Relaxed point defects in ZnGeTeO6 (P42nm)

Each is one defect in a periodic cell, named by the atoms that it adds and removes. Nearby atoms may have rearranged, and its site needn't be the most stable one. Unless it was free, the lattice is the bulk crystal's, which may come from another functional.

O in place of one Te atom (Ge10O61Te9Zn10, charge -3, atomic moments summing to 0.9 μB), loosely relaxed in r2SCAN:
90
Lattice="4.5714 0 -8.9619 9.1428 4.5714 0 4.5714 -9.1428 0" pbc="T T T"
O 10.495 -7.635 -8.918
O 12.22 -5.922 -8.919
Zn 9.198 -4.605 -8.947
Zn 13.669 -4.53 -8.948
O 10.642 -3.212 -8.916
O 12.368 -1.495 -8.915
Te 11.445 -6.861 -7.454
Te 6.879 -2.303 -7.486
Te 11.424 -2.271 -7.456
Te 15.989 -2.267 -7.457
O 5.493 -0.937 -7.464
Te 11.403 2.273 -7.49
O 8.199 -8.223 -7.449
O 14.618 -5.485 -7.386
O 8.215 -3.686 -7.365
O 10.055 -0.92 -7.422
O 14.657 -0.886 -7.365
O 8.231 0.921 -7.426
O 12.8 0.919 -7.39
O 10.051 -5.493 -7.333
O 12.815 -3.638 -7.334
Ge 4.571 -0.009 -6.158
O 5.908 -3.176 -6.063
O 10.498 -3.201 -6.055
O 15.107 -3.225 -6.053
O 7.755 -1.345 -6.077
O 12.362 -1.343 -6.059
Ge 9.149 0.006 -6.059
O 5.917 1.334 -6.092
O 10.507 1.361 -6.067
O 12.357 3.217 -6.126
O 7.807 -5.967 -6.038
O 12.347 -5.939 -6.033
Ge 9.158 -4.562 -5.975
Ge 13.702 -4.583 -5.989
Ge 13.706 0.007 -5.991
O 8.364 -8.377 -4.605
O 9.988 -0.852 -4.552
O 5.329 -0.81 -4.61
O 8.293 0.827 -4.554
O 5.416 -5.433 -4.522
O 10.002 -5.384 -4.502
O 8.299 -3.706 -4.515
O 12.864 -3.712 -4.522
Zn 6.841 -2.268 -4.452
Zn 11.432 -2.268 -4.474
O 12.867 0.824 -4.514
O 9.995 3.739 -4.53
Zn 6.885 -6.876 -4.427
Zn 6.828 2.243 -4.44
Zn 11.462 2.319 -4.45
O 4.58 -0.007 -3.676
Te 4.589 -4.579 -2.979
Te 9.137 -4.559 -2.972
Te 13.727 -4.552 -2.995
O 7.84 -1.415 -2.956
Te 9.127 -0.017 -3.015
O 5.868 -7.724 -2.945
O 7.75 -5.867 -2.93
O 12.39 -5.883 -2.91
O 5.975 -3.273 -2.94
O 10.503 -3.183 -2.915
O 3.127 -1.529 -2.896
O 12.352 -1.372 -2.914
O 10.472 1.309 -2.921
O 6.002 1.538 -2.891
O 5.517 -5.536 -1.587
O 8.202 -3.599 -1.585
O 12.766 -3.605 -1.589
O 5.625 -1.025 -1.581
O 10.078 -0.951 -1.588
O 8.235 0.905 -1.582
O 3.507 1.011 -1.577
O 10.054 3.661 -1.579
Ge 6.895 -6.892 -1.485
O 10.072 -5.404 -1.543
O 3.654 -3.731 -1.547
Ge 2.319 -2.284 -1.547
Ge 11.42 -2.273 -1.518
Ge 6.826 -2.248 -1.492
Ge 6.836 2.27 -1.542
Zn 4.569 -0.006 -0.404
Zn 13.711 -4.565 -0.059
O 3.129 -5.998 -0.002
O 10.566 -3.108 -0.002
O 3.157 -1.468 -0.012
Zn 9.135 0.005 -0.014
O 5.996 1.435 -0.018
O 10.594 1.423 -0.036
O 7.693 3.127 -0.041

O in place of one Ge atom (Ge9O61Te10Zn10, charge -2), loosely relaxed in r2SCAN:
90
Lattice="4.5714 0 -8.9619 9.1428 4.5714 0 4.5714 -9.1428 0" pbc="T T T"
Zn 4.73 -0.103 -8.903
O 8.103 -8.344 -7.472
Te 6.861 -2.295 -7.512
Te 11.439 -2.269 -7.482
Te 15.902 -2.241 -7.496
O 5.594 -1.014 -7.491
Te 11.364 2.25 -7.547
Te 11.441 -6.85 -7.444
O 10.089 -5.421 -7.407
O 14.677 -5.437 -7.413
O 8.228 -3.68 -7.408
O 12.797 -3.633 -7.405
O 10.104 -0.889 -7.403
O 14.592 -0.882 -7.427
O 8.287 0.93 -7.413
O 12.772 0.922 -7.409
O 3.561 0.144 -6.203
O 12.431 3.155 -6.209
O 10.53 -7.727 -6.142
O 7.778 -5.961 -6.121
O 12.418 -5.888 -6.071
O 5.961 -3.275 -6.086
O 10.499 -3.188 -6.08
O 14.995 -3.152 -6.083
O 7.856 -1.406 -6.094
O 12.382 -1.343 -6.078
O 10.501 1.373 -6.078
Ge 9.143 -4.571 -6.021
Ge 13.703 -4.563 -6.002
Ge 9.12 -0.012 -6.022
Ge 13.714 0.041 -6.008
Zn 6.861 -6.87 -4.461
O 5.422 -5.434 -4.526
O 9.97 -5.402 -4.517
O 8.276 -3.71 -4.532
O 12.877 -3.709 -4.502
Zn 11.439 -2.278 -4.497
Zn 6.794 -2.206 -4.514
O 10.013 -0.84 -4.531
O 8.31 0.845 -4.522
O 12.883 0.85 -4.51
Zn 6.731 2.18 -4.535
Zn 11.467 2.325 -4.501
O 10.035 3.771 -4.521
O 5.423 -0.898 -4.367
O 8.306 -8.076 -4.239
O 12.35 -5.932 -2.97
Te 4.611 -4.591 -2.991
Te 13.711 -4.573 -2.983
Te 9.118 -4.546 -3.004
Te 4.588 0 -3.035
Te 9.165 -0.001 -3.012
O 10.537 1.353 -2.953
O 5.899 -7.763 -2.878
O 7.721 -5.854 -2.866
O 5.986 -3.252 -2.904
O 10.516 -3.202 -2.935
O 3.178 -1.378 -2.902
O 7.817 -1.366 -2.912
O 12.375 -1.389 -2.922
O 6.001 1.368 -2.871
O 5.499 -5.529 -1.577
O 10.071 -5.478 -1.616
O 3.667 -3.677 -1.618
O 12.767 -3.677 -1.563
O 8.234 -3.589 -1.591
O 5.512 -0.931 -1.56
O 10.108 -0.931 -1.617
O 8.26 0.957 -1.615
Ge 6.877 2.312 -1.574
O 10.064 3.602 -1.611
Ge 6.887 -6.89 -1.507
Ge 2.315 -2.314 -1.549
Ge 11.442 -2.306 -1.545
Ge 6.847 -2.248 -1.539
O 3.654 0.926 -1.546
O 10.518 -3.095 -0.062
O 3.215 -1.528 -0.083
O 10.654 1.347 -0.094
O 5.991 1.428 -0.088
O 7.693 3.123 -0.064
O 6.008 -7.68 -0.027
O 3.154 -6.061 -0.023
O 7.711 -6.007 -0.014
Zn 4.588 -4.57 -0.009
Zn 9.115 -4.571 -0.022
O 6.03 -3.12 -0.036
O 7.72 -1.422 -0.035
Zn 4.545 -0.035 -0.024
Zn 9.135 0.039 -0.04

O in place of one Ge atom (Ge9O61Te10Zn10, charge -4), loosely relaxed in r2SCAN:
90
Lattice="4.5714 0 -8.9619 9.1428 4.5714 0 4.5714 -9.1428 0" pbc="T T T"
Zn 9.123 -0.001 -8.953
Zn 4.643 -0.068 -8.839
O 8.12 -8.146 -7.726
Te 11.435 -6.848 -7.463
Te 6.855 -2.281 -7.518
Te 11.443 -2.303 -7.486
Te 16.016 -2.306 -7.538
O 5.59 -1 -7.471
O 12.795 0.825 -7.451
Te 11.429 2.252 -7.476
O 14.624 -5.491 -7.436
O 10.07 -5.423 -7.438
O 12.794 -3.654 -7.411
O 8.24 -3.643 -7.424
O 10.083 -0.956 -7.42
O 14.631 -0.941 -7.417
O 8.248 0.895 -7.416
O 10.531 -7.687 -6.123
O 7.758 -5.889 -6.102
O 12.419 -5.878 -6.072
O 5.969 -3.281 -6.092
O 10.499 -3.223 -6.079
O 15.01 -3.176 -6.102
O 7.855 -1.41 -6.083
O 12.372 -1.372 -6.077
Ge 13.729 0.01 -6.051
O 10.457 1.279 -6.089
O 12.322 3.081 -6.137
Ge 9.125 -4.586 -6.041
Ge 13.751 -4.577 -6.02
Ge 9.128 -0.026 -6.03
O 8.383 -8.495 -5.484
Zn 6.794 -6.834 -4.522
O 5.414 -5.431 -4.535
O 9.985 -5.415 -4.525
O 8.292 -3.719 -4.528
O 12.889 -3.714 -4.512
Zn 6.825 -2.255 -4.518
Zn 11.435 -2.301 -4.507
O 9.992 -0.87 -4.526
O 8.284 0.824 -4.523
O 12.886 0.825 -4.526
Zn 6.793 2.215 -4.528
Zn 11.5 2.335 -4.539
O 10.019 3.743 -4.501
O 5.49 -0.911 -4.317
O 8.352 -8.013 -4.183
Te 4.59 -4.591 -3.007
Te 9.14 -4.57 -3.011
Te 13.709 -4.573 -2.983
Te 9.153 0.002 -3.024
O 10.523 1.368 -2.97
O 5.946 -7.786 -2.906
O 7.734 -5.884 -2.898
O 12.353 -5.945 -2.948
O 5.981 -3.259 -2.91
O 10.511 -3.207 -2.944
O 3.191 -1.372 -2.895
O 7.818 -1.391 -2.903
O 12.354 -1.378 -2.949
Te 4.675 -0.077 -2.946
O 6.028 1.348 -2.852
O 10.093 -0.922 -1.657
O 5.492 -5.538 -1.609
O 10.081 -5.503 -1.618
O 3.662 -3.65 -1.643
O 8.228 -3.64 -1.602
O 12.77 -3.642 -1.61
Ge 2.29 -2.3 -1.554
O 3.691 0.938 -1.551
O 8.263 0.933 -1.603
O 10.062 3.623 -1.591
Ge 6.893 -6.891 -1.516
Ge 6.883 -2.304 -1.531
Ge 11.432 -2.287 -1.546
O 5.548 -0.972 -1.496
Ge 6.893 2.286 -1.526
O 6.035 -7.701 -0.057
O 3.046 -5.9 -0.112
O 10.464 -3.038 -0.118
O 3.207 -1.51 -0.095
O 10.642 1.362 -0.102
O 7.719 3.096 -0.064
O 7.714 -5.991 -0.038
Zn 4.555 -4.572 -0.033
Zn 9.166 -4.574 -0.016
O 6.041 -3.166 -0.047
O 7.739 -1.468 -0.043
Zn 9.192 -0.031 -0.037
O 6.018 1.423 -0.043

O in place of one Ge atom (Ge9O61Te10Zn10, charge -1, atomic moments summing to 0.9 μB), loosely relaxed in r2SCAN:
90
Lattice="4.5714 0 -8.9619 9.1428 4.5714 0 4.5714 -9.1428 0" pbc="T T T"
Zn 4.741 -0.111 -8.946
Te 11.374 2.279 -7.56
O 8.066 -8.429 -7.499
Te 6.865 -2.299 -7.505
Te 11.439 -2.261 -7.479
Te 15.905 -2.237 -7.483
O 5.594 -1.02 -7.508
Te 11.426 -6.855 -7.447
O 10.098 -5.412 -7.407
O 14.649 -5.448 -7.429
O 8.212 -3.698 -7.402
O 12.81 -3.619 -7.396
O 10.111 -0.867 -7.4
O 14.595 -0.88 -7.409
O 8.287 0.936 -7.404
O 12.795 0.975 -7.4
O 3.837 0.079 -6.296
O 10.514 -7.73 -6.142
O 7.806 -5.996 -6.109
O 12.41 -5.892 -6.076
O 5.957 -3.259 -6.071
O 10.495 -3.175 -6.082
O 15.051 -3.198 -6.07
O 7.858 -1.408 -6.088
O 12.378 -1.324 -6.082
O 10.53 1.406 -6.082
O 12.324 3.292 -6.13
Ge 9.15 -4.564 -6.022
Ge 13.702 -4.568 -6.004
Ge 9.123 -0.011 -6.018
Ge 13.707 0.055 -6.002
Zn 6.836 -6.834 -4.462
O 5.416 -5.418 -4.526
O 9.98 -5.401 -4.523
O 8.269 -3.723 -4.529
O 12.877 -3.703 -4.51
Zn 11.442 -2.27 -4.496
Zn 6.783 -2.193 -4.513
O 10.021 -0.826 -4.532
O 8.315 0.848 -4.523
O 12.874 0.861 -4.506
Zn 6.763 2.191 -4.54
Zn 11.432 2.309 -4.471
O 10.02 3.761 -4.515
O 5.399 -0.829 -4.409
O 8.207 -8.183 -4.26
O 12.345 -5.941 -2.968
Te 4.599 -4.58 -2.99
Te 9.13 -4.551 -3.009
Te 13.704 -4.573 -2.992
Te 4.596 -0.026 -2.979
Te 9.162 -0.005 -3.009
O 5.893 -7.747 -2.885
O 7.756 -5.911 -2.891
O 5.958 -3.212 -2.915
O 10.512 -3.194 -2.933
O 3.213 -1.409 -2.892
O 7.808 -1.378 -2.923
O 12.381 -1.395 -2.915
O 5.947 1.389 -2.891
O 10.53 1.35 -2.934
O 5.523 -5.499 -1.588
O 10.077 -5.47 -1.613
O 3.656 -3.692 -1.604
O 12.766 -3.687 -1.566
O 8.216 -3.619 -1.6
O 5.536 -0.925 -1.55
O 10.098 -0.936 -1.611
O 3.632 0.909 -1.562
O 8.229 0.941 -1.623
Ge 6.862 2.307 -1.577
O 10.083 3.609 -1.631
Ge 6.87 -6.879 -1.503
Ge 2.317 -2.324 -1.536
Ge 6.861 -2.264 -1.532
Ge 11.441 -2.307 -1.539
O 3.225 -1.535 -0.076
O 10.648 1.348 -0.086
O 5.988 1.434 -0.086
O 7.702 3.124 -0.074
O 5.994 -7.677 -0.031
O 3.164 -6.074 -0.014
O 7.713 -6.018 -0.016
Zn 4.591 -4.573 -0.007
Zn 9.104 -4.568 -0.023
O 6.028 -3.115 -0.031
O 10.529 -3.1 -0.046
O 7.73 -1.424 -0.033
Zn 4.541 -0.028 -0.01
Zn 9.127 0.045 -0.035

O in place of one Ge atom (Ge9O61Te10Zn10, charge -3, atomic moments summing to 0.9 μB), loosely relaxed in r2SCAN:
90
Lattice="4.5714 0 -8.9619 9.1428 4.5714 0 4.5714 -9.1428 0" pbc="T T T"
Zn 9.118 -0.001 -8.945
Zn 4.643 -0.07 -8.835
O 8.145 -8.107 -7.731
Te 11.439 -6.848 -7.465
Te 6.852 -2.282 -7.515
Te 11.444 -2.301 -7.484
Te 16.012 -2.291 -7.549
O 5.582 -1.005 -7.466
Te 11.426 2.258 -7.476
O 14.627 -5.487 -7.43
O 10.069 -5.44 -7.436
O 8.24 -3.646 -7.418
O 12.808 -3.642 -7.408
O 10.08 -0.959 -7.418
O 14.625 -0.937 -7.411
O 12.789 0.842 -7.449
O 8.252 0.909 -7.417
O 7.767 -5.902 -6.098
O 12.417 -5.872 -6.087
O 5.971 -3.279 -6.088
O 10.506 -3.229 -6.082
O 15.052 -3.193 -6.099
O 7.85 -1.405 -6.084
O 12.368 -1.365 -6.08
O 10.459 1.283 -6.094
O 6.006 1.44 -6.11
O 12.312 3.087 -6.123
Ge 9.129 -4.587 -6.04
Ge 13.753 -4.569 -6.02
Ge 9.128 -0.026 -6.03
Ge 13.721 0.023 -6.048
O 8.438 -8.533 -5.517
Zn 6.774 -6.789 -4.52
O 5.399 -5.416 -4.533
O 9.982 -5.426 -4.526
O 8.294 -3.726 -4.525
O 12.893 -3.71 -4.513
Zn 6.828 -2.252 -4.517
Zn 11.434 -2.296 -4.508
O 9.989 -0.866 -4.523
O 8.291 0.827 -4.52
O 12.88 0.835 -4.521
Zn 6.827 2.238 -4.527
Zn 11.482 2.323 -4.533
O 10.019 3.748 -4.499
O 5.479 -0.905 -4.316
O 8.241 -8.137 -4.234
Te 4.582 -4.58 -3.003
Te 9.147 -4.575 -3.014
Te 13.71 -4.568 -2.982
Te 9.15 0.002 -3.02
O 10.522 1.372 -2.961
O 5.94 -7.772 -2.906
O 7.759 -5.916 -2.909
O 12.351 -5.943 -2.942
O 5.979 -3.252 -2.907
O 10.512 -3.21 -2.947
O 3.206 -1.372 -2.89
O 7.81 -1.391 -2.902
O 12.353 -1.372 -2.948
Te 4.687 -0.1 -2.922
O 5.987 1.361 -2.872
O 10.084 -0.923 -1.656
O 5.498 -5.528 -1.612
O 10.08 -5.501 -1.62
O 8.23 -3.654 -1.608
O 3.663 -3.643 -1.637
O 12.772 -3.639 -1.611
Ge 11.432 -2.283 -1.552
O 3.689 0.916 -1.583
O 8.244 0.93 -1.611
O 10.066 3.633 -1.594
Ge 6.886 -6.885 -1.52
Ge 2.288 -2.298 -1.548
Ge 6.892 -2.314 -1.527
O 5.556 -0.974 -1.479
Ge 6.884 2.287 -1.527
O 6.05 -7.706 -0.056
O 3.035 -5.885 -0.119
O 10.47 -3.039 -0.119
O 3.204 -1.507 -0.091
O 10.64 1.363 -0.099
O 7.711 3.101 -0.06
O 7.72 -6 -0.04
Zn 4.557 -4.572 -0.031
Zn 9.171 -4.572 -0.014
O 6.05 -3.173 -0.042
O 7.741 -1.472 -0.041
Zn 9.187 -0.026 -0.036
O 6.012 1.425 -0.043

O in place of one Ge atom (Ge9O61Te10Zn10, charge +1, atomic moments summing to 2.7 μB), loosely relaxed in r2SCAN:
90
Lattice="4.5714 0 -8.9619 9.1428 4.5714 0 4.5714 -9.1428 0" pbc="T T T"
Zn 9.123 -0.034 -8.95
Te 11.351 2.259 -7.566
Te 11.483 -6.83 -7.503
O 17.204 -3.902 -7.509
Te 6.891 -2.306 -7.49
Te 11.439 -2.268 -7.472
Te 15.893 -2.209 -7.484
O 5.638 -0.905 -7.527
O 10.08 -5.488 -7.387
O 14.629 -5.468 -7.433
O 8.218 -3.709 -7.396
O 12.811 -3.632 -7.395
O 10.087 -0.883 -7.382
O 14.599 -0.846 -7.399
O 8.246 0.914 -7.382
O 12.788 0.99 -7.392
O 3.867 0.003 -6.355
O 10.5 -7.741 -6.159
O 7.814 -6.005 -6.11
O 12.39 -5.91 -6.083
O 5.918 -3.19 -6.076
O 10.499 -3.2 -6.083
O 15.069 -3.205 -6.085
O 7.824 -1.39 -6.074
O 12.37 -1.324 -6.079
O 10.518 1.408 -6.076
O 12.305 3.319 -6.13
Ge 9.157 -4.566 -6.009
Ge 13.702 -4.566 -6.012
Ge 9.139 -0.016 -5.993
Ge 13.686 0.058 -5.992
Zn 6.852 -6.846 -4.478
O 5.421 -5.401 -4.531
O 9.985 -5.423 -4.535
O 8.279 -3.729 -4.529
O 12.875 -3.709 -4.522
Zn 11.44 -2.274 -4.492
Zn 6.81 -2.231 -4.491
O 10.014 -0.834 -4.516
O 8.306 0.845 -4.521
O 12.863 0.874 -4.503
Zn 6.803 2.235 -4.522
O 10.014 3.75 -4.531
O 5.423 -0.827 -4.393
Zn 11.401 2.289 -4.449
O 8.265 -8.208 -4.297
O 12.353 -5.939 -2.964
Te 4.587 -4.574 -2.992
Te 9.143 -4.562 -3.009
Te 13.711 -4.57 -3.01
Te 9.152 -0.007 -2.996
O 5.919 -7.759 -2.918
O 7.776 -5.933 -2.92
O 5.944 -3.193 -2.918
O 10.519 -3.202 -2.929
O 3.211 -1.399 -2.888
O 7.79 -1.376 -2.919
O 12.377 -1.388 -2.913
Te 4.588 -0.015 -2.948
O 5.948 1.385 -2.898
O 10.521 1.352 -2.911
O 5.53 -5.495 -1.596
O 10.085 -5.477 -1.612
O 3.654 -3.684 -1.584
O 12.787 -3.673 -1.571
O 8.212 -3.632 -1.607
O 10.092 -0.935 -1.597
O 8.221 0.939 -1.613
Ge 6.865 2.302 -1.582
O 10.087 3.623 -1.625
Ge 6.87 -6.873 -1.542
Ge 2.314 -2.318 -1.529
Ge 6.863 -2.275 -1.523
Ge 11.44 -2.297 -1.541
O 5.525 -0.931 -1.54
O 3.635 0.914 -1.544
O 7.73 -6.002 -0.058
O 3.207 -1.514 -0.055
O 5.976 1.427 -0.093
O 7.701 3.112 -0.066
O 6.015 -7.669 -0.038
O 3.17 -6.069 -0.008
Zn 4.605 -4.588 -0.006
Zn 9.125 -4.548 -0.031
O 6.029 -3.131 -0.021
O 10.542 -3.096 -0.038
O 7.719 -1.428 -0.027
Zn 0.13 -0.08 -0.043
Zn 9.114 0.041 -0.03
O 10.602 1.409 -0.047

Zn in place of one O atom (Ge10O59Te10Zn11, charge +2), loosely relaxed in r2SCAN:
90
Lattice="4.5714 0 -8.9619 9.1428 4.5714 0 4.5714 -9.1428 0" pbc="T T T"
Zn 8.678 0.047 -8.95
Zn 13.965 -0.101 -8.923
Te 11.406 -6.794 -7.474
Te 6.82 -2.307 -7.457
Te 16.022 -2.317 -7.469
O 10.114 -0.812 -7.505
Te 11.334 2.243 -7.462
O 8.243 -8.242 -7.422
O 10.039 -5.452 -7.412
O 14.58 -5.471 -7.384
O 8.182 -3.667 -7.398
O 12.793 -3.628 -7.395
Te 11.413 -2.321 -7.445
O 5.482 -0.922 -7.411
O 12.822 0.841 -7.412
O 8.286 1.031 -7.367
O 14.65 -0.969 -7.333
O 7.81 -5.947 -6.08
O 12.323 -5.87 -6.069
O 5.908 -3.21 -6.052
O 10.428 -3.177 -6.076
O 15.105 -3.238 -6.077
O 12.313 -1.355 -6.067
O 7.813 -1.331 -6.13
O 5.927 1.347 -6.117
O 12.344 3.183 -6.127
Ge 9.106 -4.572 -6.015
Ge 13.723 -4.552 -6.003
Ge 4.553 -0.016 -6.028
Ge 9.157 0.03 -5.984
Ge 13.692 -0.012 -5.99
O 10.488 1.338 -5.94
Zn 11.39 -6.877 -4.554
O 8.306 -8.283 -4.522
Zn 6.866 -6.822 -4.502
O 5.396 -5.418 -4.503
O 9.975 -5.406 -4.528
O 8.275 -3.701 -4.522
O 12.914 -3.66 -4.528
Zn 6.864 -2.253 -4.497
Zn 11.419 -2.28 -4.474
O 9.942 -0.878 -4.497
O 5.424 -0.828 -4.51
O 8.245 0.827 -4.491
O 12.84 0.852 -4.504
Zn 11.452 2.324 -4.461
O 10.04 3.773 -4.519
O 12.414 -5.871 -3.07
Te 4.538 -4.567 -3
Te 9.132 -4.551 -3.025
Te 13.786 -4.497 -3.029
Te 4.586 0.044 -3.001
Te 9.108 -0.015 -2.996
O 6.001 -7.733 -2.905
O 7.763 -5.894 -2.922
O 5.89 -3.165 -2.913
O 10.518 -3.22 -2.915
O 7.718 -1.351 -2.881
O 12.332 -1.371 -2.905
O 3.237 -1.335 -2.871
O 5.976 1.411 -2.905
O 10.435 1.384 -2.897
Ge 6.977 2.534 -1.711
O 5.484 -5.465 -1.591
O 10.068 -5.498 -1.614
O 3.596 -3.641 -1.607
O 8.223 -3.639 -1.597
O 12.804 -3.643 -1.619
O 10.046 -0.952 -1.613
O 3.701 1.035 -1.598
O 10.074 3.657 -1.617
Ge 6.85 -6.775 -1.523
Ge 6.852 -2.379 -1.544
Ge 2.248 -2.301 -1.539
Ge 11.441 -2.304 -1.53
O 5.537 -0.829 -1.501
O 8.118 0.952 -1.526
Zn 6.663 0.231 -0.173
O 7.626 3.153 -0.116
O 6.061 -7.706 -0.04
O 3.111 -6.007 -0.036
O 7.693 -5.954 -0.033
Zn 4.519 -4.55 -0.014
Zn 9.155 -4.546 0
O 6.004 -3.131 -0.031
O 10.59 -3.138 -0.042
O 3.098 -1.515 -0.038
O 7.719 -1.445 -0.04
O 10.546 1.453 -0.035
Zn 9.146 4.562 -0.024

Zn in place of one O atom (Ge10O59Te10Zn11, charge +4), loosely relaxed in r2SCAN:
90
Lattice="4.5714 0 -8.9619 9.1428 4.5714 0 4.5714 -9.1428 0" pbc="T T T"
O 7.716 -1.423 -8.952
Zn 13.777 -4.65 -8.934
Zn 9.111 -4.563 -8.916
Zn 13.712 -0.006 -8.916
Zn 9.028 0.085 -8.873
O 15.129 1.461 -8.927
Te 11.426 -2.315 -7.452
Te 15.957 -2.253 -7.477
Te 11.409 2.251 -7.47
O 8.215 -8.174 -7.446
Te 11.412 -6.867 -7.447
O 10.019 -5.544 -7.372
O 14.612 -5.544 -7.377
O 12.822 -3.634 -7.406
Te 6.844 -2.271 -7.425
O 10.024 -0.961 -7.411
O 5.487 -0.892 -7.371
O 14.568 -0.922 -7.355
O 12.778 0.912 -7.372
O 8.229 -3.599 -7.343
O 8.217 0.916 -7.298
O 7.73 -5.878 -6.08
O 12.363 -5.885 -6.101
O 10.504 -3.262 -6.061
O 5.879 -3.199 -6.052
O 15.064 -3.215 -6.074
Ge 4.408 0.005 -6.113
O 12.292 3.222 -6.083
Ge 9.135 -4.599 -6.009
Ge 13.741 -4.552 -6.008
O 7.759 -1.321 -5.959
O 12.304 -1.345 -6.039
Ge 9.272 -0.027 -6.001
Ge 13.644 0.006 -5.978
O 5.939 1.294 -5.984
O 10.527 1.322 -6.045
O 8.143 -8.172 -4.646
Zn 6.813 -0.097 -4.64
Zn 6.724 -6.727 -4.495
Zn 11.592 -6.574 -4.478
O 9.965 -5.523 -4.522
O 8.368 -3.776 -4.462
O 12.882 -3.744 -4.493
Zn 11.42 -2.35 -4.462
O 5.121 -0.9 -4.51
O 9.98 -0.886 -4.466
O 8.404 0.924 -4.452
O 12.825 0.894 -4.467
Zn 11.404 2.291 -4.454
O 10.003 3.715 -4.485
O 5.4 -5.301 -4.449
Zn 6.773 -2.73 -4.407
Te 4.253 0.193 -3.121
Te 9.214 -4.679 -2.985
Te 13.746 -4.561 -2.972
O 6.014 -7.798 -2.888
O 7.783 -5.984 -2.894
Te 4.464 -4.543 -2.933
O 10.55 -3.301 -2.882
O 12.297 -1.368 -2.892
O 7.657 -1.327 -2.904
Te 9.226 -0.02 -2.917
O 5.949 1.066 -2.897
O 10.545 1.358 -2.86
O 12.358 -5.948 -2.842
O 5.83 -3.055 -2.754
O 3.281 -1.376 -2.802
O 10.068 -5.669 -1.597
O 5.471 -5.453 -1.583
O 8.299 -3.75 -1.581
O 12.835 -3.622 -1.583
O 8.24 0.911 -1.568
O 10.091 3.639 -1.576
Ge 6.787 -6.782 -1.48
O 3.578 -3.638 -1.517
Ge 7.053 -2.48 -1.466
Ge 11.443 -2.334 -1.496
O 10.03 -1.019 -1.549
O 3.656 0.959 -1.523
Ge 6.903 2.232 -1.48
Ge 2.244 -2.293 -1.437
O 7.647 -1.415 -0.059
O 6.014 -7.719 -0.005
O 3.091 -5.986 -0.024
O 7.684 -6.009 -0.002
O 10.583 -3.163 -0.023
O 6.014 -3.145 -0.033
O 6.021 1.34 -0.039
O 7.688 3.1 -0.005
Zn 9.132 4.552 -0.014

Zn in place of one O atom (Ge10O59Te10Zn11, charge +3, atomic moments summing to 0.8 μB), loosely relaxed in r2SCAN:
90
Lattice="4.5714 0 -8.9619 9.1428 4.5714 0 4.5714 -9.1428 0" pbc="T T T"
O 10.575 -7.71 -8.953
O 12.238 -5.987 -8.951
Zn 13.7 4.552 -8.955
Zn 13.77 -4.651 -8.928
Zn 9.108 -4.568 -8.924
Zn 13.722 -0.008 -8.918
Zn 8.987 0.127 -8.895
O 15.143 1.447 -8.945
Te 11.424 -2.307 -7.452
Te 15.964 -2.272 -7.459
Te 11.41 2.242 -7.488
O 8.221 -8.189 -7.403
Te 11.396 -6.851 -7.441
O 14.594 -5.565 -7.372
O 10.006 -5.525 -7.364
O 8.232 -3.597 -7.356
O 12.831 -3.621 -7.393
Te 6.841 -2.268 -7.444
O 10.02 -0.954 -7.432
O 14.554 -0.963 -7.357
O 5.474 -0.908 -7.368
O 12.793 0.912 -7.377
O 8.215 0.934 -7.294
O 7.731 -5.89 -6.06
O 12.34 -5.878 -6.082
O 5.912 -3.252 -6.084
O 10.498 -3.246 -6.065
O 15.093 -3.246 -6.051
O 10.542 1.301 -6.058
O 12.273 3.207 -6.086
Ge 9.114 -4.574 -6.002
Ge 13.736 -4.56 -5.992
O 7.767 -1.319 -5.988
O 12.289 -1.331 -6.04
Ge 4.396 -0.022 -6.047
Ge 9.278 -0.036 -6.009
Ge 13.662 -0.011 -5.976
O 5.92 1.313 -5.999
Zn 6.823 -0.017 -4.714
O 5.229 -0.995 -4.588
O 8.236 -8.291 -4.503
Zn 6.815 -6.806 -4.466
Zn 11.547 -6.556 -4.45
O 9.946 -5.473 -4.531
O 5.41 -5.35 -4.452
O 8.342 -3.731 -4.46
O 12.882 -3.732 -4.491
Zn 11.422 -2.349 -4.46
O 9.961 -0.914 -4.466
O 8.435 0.932 -4.469
O 12.85 0.878 -4.473
Zn 11.388 2.276 -4.467
O 9.979 3.706 -4.485
Zn 6.734 -2.667 -4.426
Te 9.192 -4.654 -2.984
Te 13.751 -4.548 -2.962
Te 4.417 0.024 -2.983
O 6.043 1.287 -2.993
O 5.96 -7.76 -2.887
O 7.745 -5.912 -2.889
Te 4.484 -4.571 -2.936
O 10.55 -3.294 -2.884
O 3.129 -1.399 -2.866
O 12.292 -1.372 -2.886
O 7.624 -1.294 -2.892
Te 9.21 -0.029 -2.918
O 10.545 1.314 -2.87
O 12.367 -5.905 -2.846
O 5.835 -3.07 -2.755
O 10.062 -5.623 -1.591
O 5.473 -5.468 -1.566
O 8.313 -3.702 -1.569
O 12.827 -3.619 -1.563
O 8.265 0.927 -1.562
O 10.067 3.631 -1.562
Ge 6.808 -6.804 -1.485
O 3.591 -3.65 -1.529
Ge 7.037 -2.466 -1.467
Ge 2.243 -2.302 -1.471
Ge 11.44 -2.341 -1.489
O 10.015 -1.041 -1.549
O 3.616 1.004 -1.541
Ge 6.896 2.241 -1.522
O 7.641 -1.406 -0.056
O 6.019 1.34 -0.061
O 3.084 -5.992 -0.008
O 10.593 -3.18 -0.006
O 6.018 -3.147 -0.031
O 3.144 -1.425 -0.01
O 7.676 3.102 -0.019
